Relaxed crystal structures

Nb3C4 (Pm-3m), relaxed in r2SCAN:
{"group": "Pm-3m", "cell": {"a": 4.414}, "sites": [["Nb", "3c", 0, 0.5, 0.5], ["C", "3d", 0.5, 0, 0], ["C", "1b", 0.5, 0.5, 0.5]]}

TiC8 (P6/mmm), relaxed in r2SCAN:
{"group": "P6/mmm", "cell": {"a": 4.993, "c": 3.73}, "sites": [["Ti", "1a", 0, 0, 0], ["C", "6m", 0.1686, 0.3372, 0.5], ["C", "2d", "1/3", "2/3", 0.5]]}

NbC6 (R-3m), relaxed in r2SCAN:
{"group": "R-3m", "cell": {"a": 6.596, "c": 4.446}, "sites": [["Nb", "3a", 0, 0, 0], ["C", "18h", 0.2073, 0.7927, 0.2092]]}

MoC6 (R-3m), no spin, relaxed in r2SCAN:
{"group": "R-3m", "cell": {"a": 6.529, "c": 4.468}, "sites": [["Mo", "3a", 0, 0, 0], ["C", "18h", 0.2077, 0.7923, 0.2134]]}

NbC7 (P-43m), relaxed in r2SCAN:
{"group": "P-43m", "cell": {"a": 3.982}, "sites": [["Nb", "1a", 0, 0, 0], ["C", "3c", 0, 0.5, 0.5], ["C", "4e", 0.28, 0.28, 0.28]]}

ZrC7 (P-43m), relaxed in r2SCAN:
{"group": "P-43m", "cell": {"a": 4.028}, "sites": [["Zr", "1a", 0, 0, 0], ["C", "3c", 0, 0.5, 0.5], ["C", "4e", 0.2846, 0.2846, 0.2846]]}

TiC4 (R-3m), relaxed in r2SCAN:
{"group": "R-3m", "cell": {"a": 2.562, "c": 18.963}, "sites": [["Ti", "3a", 0, 0, 0], ["C", "6c", 0, 0, 0.2345], ["C", "6c", 0, 0, 0.4573]]}

NbC8 (P6/mmm), relaxed in PBEsol:
{"group": "P6/mmm", "cell": {"a": 4.999, "c": 3.77}, "sites": [["Nb", "1a", 0, 0, 0], ["C", "6m", 0.1683, 0.3366, 0.5], ["C", "2d", "1/3", "2/3", 0.5]]}

NbC8 (P6/mmm), relaxed in LDA:
{"group": "P6/mmm", "cell": {"a": 4.969, "c": 3.745}, "sites": [["Nb", "1a", 0, 0, 0], ["C", "6m", 0.1683, 0.3366, 0.5], ["C", "2d", "1/3", "2/3", 0.5]]}

TiC2 (C2/c), relaxed in r2SCAN:
{"group": "C2/c", "cell": {"a": 5.467, "b": 3.861, "c": 5.894, "beta": 105.33}, "sites": [["Ti", "4e", 0, 0.2161, 0.25], ["C", "8f", 0.2963, 0.112, 0.0607]]}
